Relaxed point defects in Ga3NaMg3Te8 (P-4)

Each is one defect in a periodic cell, named by the atoms that it adds and removes. Nearby atoms may have rearranged, and its site needn't be the most stable one. Unless it was free, the lattice is the bulk crystal's, which may come from another functional.

One interstitial Ga atom (Ga13Mg12Na4Te32, charge +3), loosely relaxed in r2SCAN:
61
Lattice="-12.7147 0 0 0 -12.7147 0 -6.3573 -6.3573 12.4281" pbc="T T T"
Ga -9.512 -9.559 0.013
Ga -6.326 -12.76 0.131
Ga -12.7 -6.366 0.119
Te -4.844 -10.988 1.339
Te -1.469 -8.13 1.332
Te -4.856 -4.727 1.291
Te -11.137 -4.644 1.301
Te -7.898 -1.758 1.313
Te -1.465 -1.66 1.3
Te -11.137 -11.073 1.484
Te -7.892 -8.041 1.486
Mg -3.111 -12.69 2.847
Mg -3.204 -6.423 2.823
Ga -12.714 -3.195 2.877
Ga -6.318 -3.204 2.888
Mg -9.414 -12.869 3.019
Mg -9.614 -6.24 3.02
Ga -6.337 -9.718 3.06
Ga -12.69 -9.396 3.06
Te -4.731 -14.422 4.341
Te -14.337 -4.664 4.321
Te -14.232 -10.991 4.439
Te -4.762 -8.146 4.425
Te -11.129 -14.52 4.451
Te -7.869 -4.631 4.464
Te -7.978 -11.05 4.562
Te -11.076 -8.035 4.568
Mg -3.164 -3.185 6.098
Na -6.291 -12.813 6.245
Na -12.597 -12.686 6.221
Mg -15.855 -9.566 6.232
Na -6.383 -6.474 6.227
Na -12.807 -6.284 6.229
Mg -9.511 -3.225 6.238
Mg -9.527 -9.542 6.373
Te -14.366 -14.36 7.913
Te -4.657 -4.747 7.908
Te -8.116 -14.286 8.017
Te -4.597 -11.177 8.018
Te -14.438 -7.941 8.039
Te -10.943 -4.85 8.011
Te -11.01 -11.117 8.126
Te -8.029 -7.988 8.128
Mg -6.47 -16.01 9.445
Ga -15.726 -12.726 9.4
Ga -16.02 -6.378 9.409
Mg -12.555 -15.818 9.451
Ga -9.528 -12.715 9.584
Mg -6.286 -9.591 9.629
Mg -12.734 -9.52 9.642
Ga -9.515 -6.396 9.587
Te -14.339 -17.548 10.987
Te -17.395 -14.282 10.981
Te -14.455 -11.245 11.131
Te -17.294 -7.862 11.137
Te -8.073 -17.522 11.158
Te -10.962 -14.299 11.169
Te -7.99 -11.243 11.156
Te -11.024 -7.881 11.178
Ga -12.696 -12.739 12.345
Ga -6.345 -6.368 12.342

One interstitial Ga atom (Ga13Mg12Na4Te32, charge +1), loosely relaxed in r2SCAN:
61
Lattice="-12.7147 0 0 0 -12.7147 0 -6.3573 -6.3573 12.4281" pbc="T T T"
Ga -8.392 -10.729 1.094
Te -4.889 -10.97 1.292
Te -1.515 -8.028 1.295
Te -11.186 -4.606 1.303
Te -4.789 -4.625 1.286
Te -7.889 -1.694 1.293
Te -1.555 -1.744 1.317
Te -11.306 -11.124 1.425
Te -7.787 -7.934 1.445
Mg -3.183 -12.687 2.801
Mg -3.144 -6.32 2.85
Ga -12.757 -9.463 2.929
Mg -9.597 -6.278 2.895
Ga -12.71 -3.165 2.916
Ga -6.33 -3.162 2.858
Mg -9.471 -12.73 2.987
Ga -6.285 -9.506 3.048
Te -4.728 -14.434 4.365
Te -14.334 -10.976 4.383
Te -11.089 -8.092 4.42
Te -14.281 -4.637 4.432
Te -7.927 -4.593 4.381
Te -11.117 -14.45 4.461
Te -4.679 -8.028 4.476
Te -7.891 -10.966 4.569
Na -6.293 -12.807 6.243
Na -12.72 -12.663 6.172
Mg -15.886 -9.585 6.233
Na -12.725 -6.398 6.207
Na -6.383 -6.328 6.182
Mg -9.492 -3.181 6.208
Mg -3.164 -3.169 6.179
Mg -9.531 -9.504 6.285
Te -10.946 -4.805 7.941
Te -14.434 -14.275 7.963
Te -8.068 -14.321 8.028
Te -4.632 -11.153 8.022
Te -10.993 -11.132 8.005
Te -14.442 -7.993 7.995
Te -8.028 -7.931 8.017
Te -4.662 -4.727 7.975
Mg -12.583 -15.787 9.405
Ga -15.987 -6.408 9.413
Ga -15.877 -12.728 9.532
Ga -9.498 -12.69 9.514
Ga -9.5 -6.347 9.51
Mg -6.346 -15.879 9.608
Mg -12.699 -9.55 9.573
Mg -6.33 -9.549 9.564
Te -14.227 -17.65 10.812
Te -8.075 -17.534 11.127
Te -17.329 -14.248 11.146
Te -10.959 -14.243 11.095
Te -14.407 -11.193 11.116
Te -8.039 -11.176 11.103
Te -17.345 -7.88 11.115
Te -10.914 -7.945 11.088
Ga -19.042 -12.692 12.419
Ga -12.636 -12.674 12.364
Ga -12.634 -6.451 12.371
Ga -6.423 -6.423 12.387

One interstitial Ga atom (Ga13Mg12Na4Te32, charge +2, atomic moments summing to 0.6 μB), relaxed in r2SCAN:
61
Lattice="-12.7147 0 0 0 -12.7147 0 -6.3573 -6.3573 12.4281" pbc="T T T"
Ga -12.716 -6.365 0.084
Ga -6.309 -0.045 0.084
Ga -9.494 -9.568 0.158
Te -4.819 -10.993 1.317
Te -1.504 -8.112 1.325
Te -11.176 -4.651 1.322
Te -4.723 -4.599 1.323
Te -1.597 -1.796 1.322
Te -7.858 -1.745 1.326
Te -11.316 -11.225 1.482
Te -7.724 -7.871 1.503
Mg -3.147 -12.717 2.863
Mg -3.161 -6.382 2.868
Ga -12.75 -3.22 2.912
Ga -6.278 -3.168 2.917
Mg -9.463 -12.849 2.964
Ga -6.297 -9.628 2.999
Ga -12.731 -9.477 2.999
Mg -9.57 -6.242 2.984
Te -11.141 -14.511 4.436
Te -4.732 -14.407 4.441
Te -14.278 -11.012 4.445
Te -4.723 -8.121 4.44
Te -14.298 -4.686 4.443
Te -7.968 -11.011 4.452
Te -11.067 -8.093 4.457
Te -7.864 -4.605 4.453
Na -12.642 -12.712 6.215
Na -6.349 -12.727 6.238
Mg -15.876 -9.584 6.237
Na -12.723 -6.407 6.237
Na -6.359 -6.432 6.214
Mg -15.874 -3.191 6.185
Mg -9.514 -3.206 6.215
Mg -9.517 -9.555 6.292
Te -14.382 -14.337 7.979
Te -8.088 -14.314 8.003
Te -4.6 -11.174 8.034
Te -14.459 -7.969 8.028
Te -10.963 -4.813 7.983
Te -4.653 -4.767 7.969
Te -10.989 -11.128 8.061
Te -8.042 -7.986 8.062
Mg -6.445 -15.997 9.502
Mg -12.577 -15.828 9.498
Ga -15.753 -12.705 9.476
Ga -9.508 -12.722 9.538
Ga -16.004 -6.411 9.464
Ga -9.531 -6.386 9.527
Mg -6.307 -9.58 9.597
Mg -12.723 -9.534 9.592
Te -14.312 -17.609 10.968
Te -17.421 -14.24 10.99
Te -8.091 -17.572 11.135
Te -8.012 -11.229 11.12
Te -11.011 -7.889 11.121
Te -10.947 -14.249 11.153
Te -14.416 -11.191 11.153
Te -17.333 -7.914 11.159
Ga -12.581 -12.616 12.387
Ga -6.464 -6.493 12.378

Te in place of one Na atom (Ga12Mg12Na3Te33, charge +1), relaxed in r2SCAN:
60
Lattice="-12.7147 0 0 0 -12.7147 0 -6.3573 -6.3573 12.4281" pbc="T T T"
Ga -6.345 -6.356 0.055
Te -11.163 -10.998 1.295
Te -4.859 -11.031 1.31
Te -1.507 -8.057 1.309
Te -11.156 -4.701 1.266
Te -7.901 -1.695 1.328
Te -1.505 -1.691 1.277
Te -7.861 -8.047 1.392
Te -4.849 -4.644 1.391
Mg -3.24 -12.806 2.803
Mg -9.419 -12.578 2.821
Ga -12.576 -9.424 2.836
Ga -12.749 -3.274 2.771
Ga -6.331 -9.552 2.937
Mg -3.158 -6.359 2.874
Mg -9.526 -6.347 2.902
Ga -6.387 -3.154 2.937
Te -14.454 -10.833 4.237
Te -11.064 -14.496 4.27
Te -4.78 -14.436 4.445
Te -4.667 -8.146 4.443
Te -14.28 -4.628 4.408
Te -7.928 -10.955 4.494
Te -11.076 -8.082 4.478
Te -8.064 -4.519 4.462
Te -13.302 -13.166 5.492
Na -6.39 -6.373 6.109
Mg -15.846 -15.856 6.188
Na -6.364 -12.729 6.243
Na -12.72 -6.357 6.212
Mg -9.589 -9.609 6.327
Mg -9.544 -15.835 6.384
Mg -15.886 -9.505 6.386
Te -4.619 -4.79 7.921
Te -11.085 -11.267 7.975
Te -4.651 -11.132 8.049
Te -8.085 -7.945 7.995
Te -11.018 -4.776 8.036
Te -14.47 -14.345 8.14
Te -8.068 -14.26 8.083
Te -14.366 -7.942 8.066
Mg -6.305 -15.911 9.518
Ga -9.519 -6.362 9.538
Ga -15.882 -6.32 9.501
Ga -15.891 -12.63 9.623
Ga -9.562 -12.649 9.567
Mg -12.628 -9.584 9.573
Mg -6.366 -9.496 9.587
Mg -12.613 -15.884 9.671
Te -14.424 -17.519 11.109
Te -8.037 -17.525 11.085
Te -17.323 -14.268 11.111
Te -8.053 -11.157 11.136
Te -17.333 -7.858 11.097
Te -10.987 -7.883 11.131
Te -10.956 -14.212 11.201
Te -14.38 -11.147 11.173
Ga -6.347 -12.734 12.372
Ga -12.734 -6.365 12.402
Ga -6.34 -6.342 12.384

Te in place of one Na atom (Ga12Mg12Na3Te33, charge +3), relaxed in r2SCAN:
60
Lattice="-12.7147 0 0 0 -12.7147 0 -6.3573 -6.3573 12.4281" pbc="T T T"
Ga -6.356 -6.352 0.041
Te -11.184 -11.031 1.29
Te -4.807 -10.998 1.277
Te -7.868 -8.06 1.34
Te -1.545 -8.105 1.276
Te -11.192 -4.616 1.288
Te -4.84 -4.644 1.338
Te -7.907 -1.72 1.297
Te -1.543 -1.676 1.296
Mg -3.271 -12.789 2.805
Mg -9.438 -12.627 2.791
Ga -12.61 -9.469 2.811
Mg -3.184 -6.38 2.823
Mg -9.521 -6.326 2.829
Ga -12.837 -3.249 2.812
Ga -6.312 -9.533 2.876
Ga -6.394 -3.185 2.892
Te -11.059 -14.505 4.403
Te -4.81 -14.441 4.403
Te -7.89 -10.99 4.397
Te -4.657 -8.164 4.416
Te -11.13 -8.029 4.385
Te -14.301 -4.688 4.401
Te -8.018 -4.583 4.439
Te -14.341 -10.946 4.452
Mg -9.471 -9.467 6.045
Mg -3.251 -3.257 6.071
Te -12.694 -12.742 6.158
Na -6.357 -12.719 6.197
Na -12.708 -6.36 6.212
Na -6.353 -6.399 6.196
Mg -9.468 -15.942 6.385
Mg -15.948 -9.49 6.402
Te -14.534 -14.374 8
Te -8.031 -14.274 8.04
Te -4.697 -11.143 8.035
Te -10.929 -11.031 7.976
Te -8.133 -8.028 8.018
Te -14.428 -7.885 8.026
Te -11.005 -4.809 8.025
Te -4.618 -4.717 8.005
Ga -9.541 -6.389 9.54
Ga -15.906 -6.317 9.542
Mg -12.657 -15.961 9.617
Mg -6.334 -15.89 9.605
Ga -9.491 -12.781 9.592
Ga -15.951 -12.618 9.6
Mg -12.79 -9.454 9.618
Mg -6.371 -9.527 9.609
Te -8.067 -17.556 11.086
Te -14.436 -17.522 11.138
Te -11.027 -14.237 11.121
Te -14.405 -11.174 11.129
Te -8.098 -11.17 11.15
Te -17.349 -7.881 11.103
Te -10.996 -7.915 11.136
Te -17.315 -14.248 11.152
Ga -6.361 -12.717 12.424
Ga -12.72 -6.365 12.423
Ga -6.358 -6.363 12.373

Te in place of one Na atom (Ga12Mg12Na3Te33, charge -1), loosely relaxed in r2SCAN:
60
Lattice="-12.7147 0 0 0 -12.7147 0 -6.3573 -6.3573 12.4281" pbc="T T T"
Ga -0.219 -6.302 0.071
Te -4.772 -11.014 1.328
Te -11.156 -10.916 1.296
Te -1.639 -8.134 1.307
Te -7.872 -8.036 1.293
Te -11.251 -4.65 1.265
Te -4.858 -4.638 1.325
Te -1.495 -1.625 1.302
Te -7.849 -1.607 1.403
Mg -3.267 -6.426 2.797
Mg -9.542 -6.319 2.814
Mg -9.542 -12.595 2.884
Ga -12.755 -9.528 2.929
Ga -6.336 -9.539 2.873
Ga -12.719 -3.17 2.852
Ga -6.324 -3.129 2.94
Mg -3.068 -12.643 2.96
Te -14.322 -4.741 4.228
Te -11.126 -14.433 4.373
Te -4.721 -8.157 4.436
Te -11.115 -8.029 4.379
Te -7.957 -4.599 4.405
Te -4.661 -14.444 4.453
Te -7.92 -10.949 4.453
Te -14.037 -11.12 4.57
Mg -15.603 -3.153 6.124
Mg -9.539 -15.855 6.211
Na -6.289 -12.713 6.219
Mg -15.737 -9.59 6.16
Mg -9.615 -9.54 6.2
Na -6.381 -6.407 6.16
Na -12.706 -6.267 6.165
Te -13.254 -14.363 6.721
Te -11.122 -11.22 7.806
Te -4.549 -4.827 7.856
Te -8.07 -14.269 7.99
Te -4.676 -10.951 7.987
Te -8.087 -7.998 7.972
Te -14.359 -7.944 7.955
Te -10.886 -4.828 7.984
Te -15.171 -14.507 8.802
Mg -12.63 -15.772 9.28
Ga -9.591 -12.606 9.416
Mg -6.22 -15.854 9.457
Mg -12.6 -9.529 9.468
Ga -9.462 -6.383 9.517
Ga -15.822 -6.343 9.469
Mg -6.367 -9.447 9.608
Ga -16.056 -12.302 9.764
Te -14.251 -17.557 10.993
Te -7.944 -17.529 11.014
Te -11.057 -14.162 11.003
Te -8.158 -11.097 11.069
Te -10.932 -7.915 11.104
Te -17.297 -7.839 11.107
Te -17.525 -14.044 11.193
Te -14.37 -10.936 11.214
Ga -19 -19.018 12.421
Ga -12.744 -12.666 12.381
Ga -12.648 -6.371 12.405

Te in place of one Na atom (Ga12Mg12Na3Te33, charge +2, atomic moments summing to 0.6 μB), relaxed in r2SCAN:
60
Lattice="-12.7147 0 0 0 -12.7147 0 -6.3573 -6.3573 12.4281" pbc="T T T"
Ga -6.342 -6.343 0.043
Te -11.18 -11.004 1.287
Te -4.839 -11.012 1.272
Te -1.545 -8.063 1.296
Te -11.191 -4.657 1.275
Te -7.889 -1.711 1.315
Te -1.519 -1.674 1.312
Te -7.855 -8.042 1.362
Te -4.836 -4.64 1.372
Mg -3.274 -12.777 2.794
Mg -9.392 -12.57 2.773
Ga -12.599 -9.426 2.806
Ga -12.771 -3.242 2.814
Ga -6.31 -9.531 2.894
Mg -9.524 -6.328 2.852
Mg -3.143 -6.329 2.874
Ga -6.373 -3.162 2.925
Te -10.972 -14.503 4.287
Te -14.387 -10.886 4.329
Te -4.772 -14.436 4.441
Te -7.881 -10.969 4.444
Te -4.625 -8.164 4.41
Te -11.099 -8.054 4.421
Te -14.277 -4.612 4.447
Te -8.03 -4.558 4.445
Te -12.964 -12.979 5.744
Na -6.389 -6.439 6.121
Na -6.345 -12.726 6.232
Mg -9.541 -9.562 6.161
Na -12.707 -6.366 6.214
Mg -3.208 -3.196 6.204
Mg -9.487 -15.908 6.394
Mg -15.922 -9.507 6.406
Te -11.024 -11.163 7.968
Te -8.135 -8 8
Te -14.404 -7.914 8.045
Te -11.023 -4.782 8.039
Te -4.663 -4.803 7.959
Te -14.513 -14.343 8.12
Te -8.044 -14.272 8.063
Te -4.676 -11.134 8.062
Ga -9.537 -6.375 9.536
Ga -15.913 -6.332 9.527
Mg -6.318 -15.914 9.571
Ga -9.54 -12.726 9.566
Ga -15.925 -12.631 9.632
Mg -12.728 -9.532 9.59
Mg -6.384 -9.508 9.599
Mg -12.662 -15.914 9.653
Te -14.44 -17.534 11.122
Te -8.06 -17.545 11.093
Te -17.339 -14.253 11.145
Te -8.099 -11.156 11.135
Te -17.352 -7.884 11.113
Te -10.991 -7.911 11.123
Te -10.995 -14.227 11.159
Te -14.402 -11.155 11.166
Ga -6.376 -12.717 12.392
Ga -12.727 -6.376 12.398
Ga -6.352 -6.354 12.385

Te in place of one Mg atom (Ga12Mg11Na4Te33, charge +1, atomic moments summing to 0.6 μB), loosely relaxed in r2SCAN:
60
Lattice="-12.7147 0 0 0 -12.7147 0 -6.3573 -6.3573 12.4281" pbc="T T T"
Ga -6.397 -12.68 0.018
Ga -12.673 -6.383 0.019
Te -11.242 -11.032 1.264
Te -4.744 -11.029 1.275
Te -7.84 -8.036 1.27
Te -1.577 -8.04 1.301
Te -11.193 -4.621 1.324
Te -4.823 -4.634 1.335
Te -7.865 -1.757 1.299
Te -1.543 -1.734 1.342
Mg -9.713 -12.905 2.687
Ga -6.164 -9.406 2.749
Mg -9.36 -6.197 2.736
Ga -12.875 -9.659 2.784
Mg -3.167 -12.753 2.903
Mg -3.18 -6.322 2.898
Ga -12.74 -3.197 2.943
Ga -6.328 -3.168 2.937
Te -7.81 -11.159 3.945
Te -11.174 -8.01 4.074
Te -11.155 -14.456 4.472
Te -4.774 -14.422 4.479
Te -14.305 -11.028 4.485
Te -4.756 -8.052 4.47
Te -14.27 -4.684 4.487
Te -7.909 -4.611 4.484
Te -9.531 -9.701 5.615
Na -6.432 -12.64 6.22
Mg -15.885 -3.195 6.236
Mg -9.537 -15.887 6.265
Na -12.576 -12.616 6.317
Mg -15.897 -9.541 6.262
Na -12.611 -6.455 6.255
Na -6.472 -6.465 6.302
Te -14.437 -14.261 7.97
Te -8.084 -14.276 8.033
Te -4.673 -11.109 8.029
Te -14.444 -7.933 8.029
Te -4.668 -4.786 7.982
Te -11.018 -4.745 8.04
Te -8.141 -7.938 8.224
Te -11.007 -11.087 8.283
Ga -15.909 -12.717 9.513
Ga -15.919 -6.335 9.525
Mg -12.764 -15.865 9.558
Mg -6.346 -15.885 9.555
Ga -9.513 -12.746 9.635
Ga -9.602 -6.306 9.623
Mg -6.371 -9.567 9.664
Mg -12.767 -9.453 9.691
Te -14.455 -17.521 11.124
Te -8.058 -17.516 11.13
Te -17.341 -14.261 11.12
Te -11.036 -14.276 11.145
Te -14.464 -11.18 11.122
Te -17.35 -7.886 11.131
Te -8.05 -11.222 11.205
Te -11.034 -7.843 11.205
Ga -12.695 -12.665 12.389
Ga -6.4 -6.402 12.4

Te in place of one Ga atom (Ga11Mg12Na4Te33, charge +3), relaxed in r2SCAN:
60
Lattice="-12.7147 0 0 0 -12.7147 0 -6.3573 -6.3573 12.4281" pbc="T T T"
Ga -6.326 -6.191 0.162
Ga -6.39 -0.192 0.194
Te -10.495 -11.141 0.73
Te -2.093 -7.997 0.877
Te -4.904 -11.03 1.268
Te -7.825 -8.043 1.274
Te -11.356 -4.756 1.301
Te -1.322 -1.582 1.305
Te -4.825 -4.513 1.457
Te -7.904 -1.87 1.461
Mg -3.216 -12.784 2.723
Te -12.738 -9.531 2.677
Mg -9.514 -6.31 2.739
Mg -9.427 -12.777 2.902
Ga -6.35 -9.522 2.92
Mg -3.238 -6.271 2.908
Ga -12.691 -3.164 2.925
Ga -6.361 -3.194 3.129
Te -11.141 -14.386 4.439
Te -14.387 -10.976 4.396
Te -7.946 -10.968 4.428
Te -11.122 -8.08 4.408
Te -4.754 -8.067 4.416
Te -14.262 -4.638 4.436
Te -4.653 -14.434 4.503
Te -8.093 -4.642 4.507
Na -6.342 -12.72 6.183
Na -6.406 -6.373 6.173
Mg -15.799 -15.938 6.312
Mg -9.653 -15.847 6.327
Na -12.913 -12.882 6.256
Mg -9.587 -9.672 6.257
Mg -15.863 -9.384 6.255
Na -12.547 -6.162 6.276
Te -4.503 -11.168 7.893
Te -8.239 -7.89 7.914
Te -8.082 -14.265 8.003
Te -11.148 -11.203 7.952
Te -14.285 -7.868 7.958
Te -4.66 -4.817 7.982
Te -14.404 -14.435 8.301
Te -11.064 -4.632 8.333
Mg -6.387 -9.555 9.258
Ga -9.468 -12.566 9.422
Ga -16.017 -6.543 9.389
Mg -6.356 -15.888 9.519
Ga -15.884 -12.683 9.598
Mg -12.708 -9.537 9.6
Ga -9.558 -6.367 9.623
Mg -12.705 -15.836 10.02
Te -17.301 -8.2 10.931
Te -8.134 -10.942 10.962
Te -7.892 -17.64 11.116
Te -17.509 -14.147 11.111
Te -14.407 -11.153 11.175
Te -11.016 -7.921 11.2
Te -14.639 -17.83 11.275
Te -10.812 -13.998 11.288
Ga -18.796 -6.497 12.202
Ga -6.596 -12.611 12.251

Na in place of one Te atom (Ga12Mg12Na5Te31, charge +1), relaxed in r2SCAN:
60
Lattice="-12.7147 0 0 0 -12.7147 0 -6.3573 -6.3573 12.4281" pbc="T T T"
Ga -6.327 -0.022 0.014
Ga -12.908 -12.124 0.435
Na -10.028 -10.006 0.901
Te -1.65 -8.095 1.239
Te -11.254 -4.663 1.251
Te -4.72 -4.723 1.321
Te -7.842 -1.827 1.25
Te -1.529 -1.577 1.329
Te -4.799 -11.066 1.353
Te -7.716 -7.998 1.422
Ga -12.97 -10.085 2.385
Mg -9.666 -6.441 2.787
Ga -6.372 -3.386 2.845
Mg -3.101 -6.396 2.949
Ga -12.721 -3.138 2.851
Mg -3.341 -12.892 2.958
Ga -6.213 -9.551 2.964
Mg -8.781 -13.363 3.504
Te -11.146 -8.59 3.931
Te -11.148 -14.391 4.433
Te -14.476 -11.066 4.356
Te -8.11 -4.7 4.364
Te -4.944 -14.593 4.483
Te -7.806 -11.007 4.501
Te -4.732 -8.054 4.529
Te -14.219 -4.622 4.46
Na -12.586 -6.719 5.907
Mg -9.591 -9.586 6.145
Na -12.794 -12.66 6.174
Na -6.454 -6.323 6.216
Mg -9.662 -3.249 6.227
Mg -3.206 -3.241 6.215
Mg -15.867 -9.514 6.311
Na -6.104 -12.595 6.405
Te -8.14 -14.24 7.837
Te -11.12 -4.912 7.903
Te -14.52 -14.272 7.974
Te -11.084 -11.078 7.971
Te -8.127 -7.978 8.007
Te -4.697 -4.751 8.014
Te -14.461 -7.831 8.057
Te -4.606 -10.912 8.284
Mg -12.744 -15.893 9.444
Ga -9.572 -12.681 9.427
Mg -6.49 -15.86 9.465
Ga -9.566 -6.351 9.506
Ga -15.892 -12.711 9.586
Mg -12.771 -9.489 9.583
Ga -15.986 -6.285 9.61
Mg -6.396 -9.288 9.831
Te -10.995 -14.292 10.979
Te -14.378 -17.515 11.129
Te -8.238 -17.375 11.061
Te -17.492 -14.258 11.09
Te -8.134 -11.175 11.079
Te -10.997 -7.897 11.123
Te -14.378 -11.243 11.165
Te -17.527 -7.438 11.411
Ga -12.586 -12.747 12.356
Ga -6.481 -12.722 12.418

Na in place of one Te atom (Ga12Mg12Na5Te31, charge +3), loosely relaxed in r2SCAN:
60
Lattice="-12.7147 0 0 0 -12.7147 0 -6.3573 -6.3573 12.4281" pbc="T T T"
Ga -6.433 -12.71 0.051
Te -7.689 -7.851 1.284
Te -1.557 -1.799 1.322
Te -11.384 -11.092 1.38
Te -1.691 -8.013 1.409
Te -4.727 -4.553 1.352
Te -4.944 -11.062 1.477
Mg -8.631 -4.868 1.526
Te -7.857 -1.707 1.525
Te -11.385 -5.091 1.776
Na -10.56 -8.111 2.12
Ga -13.416 -10.034 2.584
Mg -3.297 -12.897 2.884
Mg -9.648 -12.744 2.959
Ga -6.363 -9.395 2.962
Mg -3.273 -6.278 3.047
Ga -12.799 -3.171 3.022
Ga -6.239 -3.164 3.089
Te -8.46 -10.491 4.275
Te -8.012 -4.672 4.27
Te -11.152 -14.485 4.489
Te -4.758 -14.443 4.648
Te -14.496 -11.174 4.562
Te -4.77 -8.088 4.565
Te -14.331 -4.635 4.588
Na -6.545 -12.395 5.836
Na -12.575 -6.478 6.116
Na -6.477 -6.311 6.175
Mg -9.475 -3.21 6.204
Na -12.67 -12.752 6.285
Mg -15.892 -15.935 6.419
Mg -15.975 -9.559 6.383
Mg -9.113 -9.825 6.859
Te -7.947 -14.241 7.858
Te -14.398 -7.947 8.019
Te -10.996 -4.78 7.986
Te -14.428 -14.29 8.115
Te -4.738 -11.216 8.06
Te -4.678 -4.868 8.069
Te -11.031 -11.188 8.166
Te -7.947 -7.843 8.242
Mg -6.384 -15.919 9.526
Ga -9.44 -12.85 9.508
Mg -12.731 -15.948 9.625
Ga -15.959 -12.765 9.579
Mg -12.687 -9.432 9.646
Ga -15.891 -6.4 9.585
Ga -9.61 -6.296 9.614
Mg -6.28 -9.57 9.727
Te -10.858 -14.384 11.105
Te -14.332 -11.243 11.142
Te -8.101 -11.236 11.141
Te -14.491 -17.546 11.191
Te -8.09 -17.513 11.162
Te -17.397 -14.312 11.178
Te -11.017 -7.843 11.22
Te -17.275 -7.96 11.257
Ga -12.419 -12.709 12.342
Ga -6.445 -6.48 12.327
Ga -6.413 -12.764 12.385

Na in place of one Te atom (Ga12Mg12Na5Te31, charge -1), relaxed in r2SCAN:
60
Lattice="-12.7147 0 0 0 -12.7147 0 -6.3573 -6.3573 12.4281" pbc="T T T"
Ga -6.364 -0.087 0.012
Ga -0.146 -6.285 0.078
Ga -12.051 -12.846 0.509
Na -10.156 -10.046 0.542
Te -4.883 -11.043 1.279
Te -7.922 -1.755 1.315
Te -1.418 -1.735 1.321
Te -1.545 -7.997 1.384
Te -7.918 -7.939 1.373
Te -4.863 -4.654 1.384
Te -11.247 -4.644 1.388
Mg -9.997 -12.901 2.566
Ga -12.283 -9.648 2.613
Mg -3.064 -12.706 2.815
Ga -6.475 -9.631 2.844
Mg -3.273 -6.463 2.897
Ga -6.356 -3.121 2.947
Mg -9.582 -6.275 3.018
Ga -12.858 -3.277 2.991
Te -8.359 -11.023 4.099
Te -14.229 -10.927 4.243
Te -4.757 -14.342 4.42
Te -4.903 -8.233 4.438
Te -11.24 -14.518 4.502
Te -14.449 -4.723 4.515
Te -7.935 -4.545 4.503
Te -11.165 -7.872 4.565
Na -6.61 -12.598 5.986
Mg -3.123 -9.665 6.082
Mg -3.26 -15.877 6.233
Na -12.849 -12.646 6.175
Mg -9.591 -9.415 6.161
Na -6.358 -6.363 6.212
Mg -9.555 -15.868 6.308
Na -12.634 -6.132 6.384
Te -14.425 -7.979 7.846
Te -4.635 -11.252 7.852
Te -10.999 -11.112 7.94
Te -14.415 -14.371 8.032
Te -8.061 -14.255 8.024
Te -8.024 -7.983 8.03
Te -4.674 -4.767 8.042
Te -10.799 -4.772 8.255
Ga -15.95 -6.524 9.431
Ga -15.899 -12.743 9.477
Ga -9.547 -12.657 9.522
Mg -6.287 -9.629 9.474
Mg -12.711 -9.505 9.489
Mg -6.459 -15.955 9.622
Mg -12.66 -15.897 9.625
Ga -9.29 -6.405 9.758
Te -14.408 -17.684 11.01
Te -14.463 -11.16 11.05
Te -17.25 -8.115 11.003
Te -17.526 -14.152 11.064
Te -11.025 -14.175 11.136
Te -8.096 -11.094 11.073
Te -10.986 -7.949 11.148
Te -7.707 -17.726 11.398
Ga -12.745 -12.636 12.394

Na in place of one Te atom (Ga12Mg12Na5Te31, charge -3), relaxed in r2SCAN:
60
Lattice="-12.7147 0 0 0 -12.7147 0 -6.3573 -6.3573 12.4281" pbc="T T T"
Ga -6.229 -0.118 0.002
Ga -6.417 -6.358 0.213
Ga -12.771 -6.314 0.195
Na -9.285 -9.585 0.509
Te -4.828 -11.109 1.243
Te -4.8 -4.55 1.345
Te -1.538 -1.831 1.347
Te -7.871 -1.717 1.327
Te -11.483 -11.27 1.474
Te -1.408 -8.061 1.54
Te -11.122 -4.711 1.526
Te -7.56 -7.82 2.018
Mg -3.188 -12.731 2.783
Mg -9.641 -12.821 2.859
Mg -3.083 -6.268 2.877
Ga -12.674 -3.164 3.032
Ga -6.306 -3.091 2.966
Mg -9.583 -6.337 3.393
Ga -12.423 -9.443 3.494
Ga -5.818 -9.863 3.743
Te -14.622 -10.95 4.443
Te -8.536 -10.922 4.427
Te -4.778 -14.328 4.51
Te -14.251 -4.615 4.533
Te -11.225 -14.328 4.568
Te -7.949 -4.352 4.552
Te -4.439 -7.421 4.888
Mg -9.811 -8.647 5.27
Na -12.452 -6.714 5.758
Na -6.669 -12.506 6.085
Na -12.885 -12.486 6.238
Mg -3.24 -3.21 6.226
Mg -9.597 -15.741 6.326
Mg -3.241 -9.419 6.269
Na -6.618 -6.244 6.373
Te -8.281 -8.122 7.881
Te -11.074 -4.837 7.876
Te -14.468 -14.319 8.019
Te -4.694 -11.16 7.973
Te -10.958 -11.146 8.016
Te -14.261 -8.015 8.001
Te -8.082 -14.269 8.124
Te -4.662 -4.747 8.086
Ga -15.879 -6.473 9.418
Ga -9.581 -6.439 9.409
Mg -12.66 -15.892 9.506
Ga -15.914 -12.705 9.534
Mg -6.483 -9.598 9.475
Mg -6.393 -15.918 9.642
Ga -9.652 -12.707 9.615
Mg -12.67 -9.715 9.606
Te -14.273 -17.724 10.951
Te -8.101 -17.66 11.033
Te -17.394 -8.001 10.989
Te -17.462 -14.165 11.132
Te -10.954 -8.012 11.057
Te -11.1 -14.269 11.212
Te -14.461 -11.229 11.18
Te -8.077 -11.196 11.179
Ga -6.423 -6.517 12.341
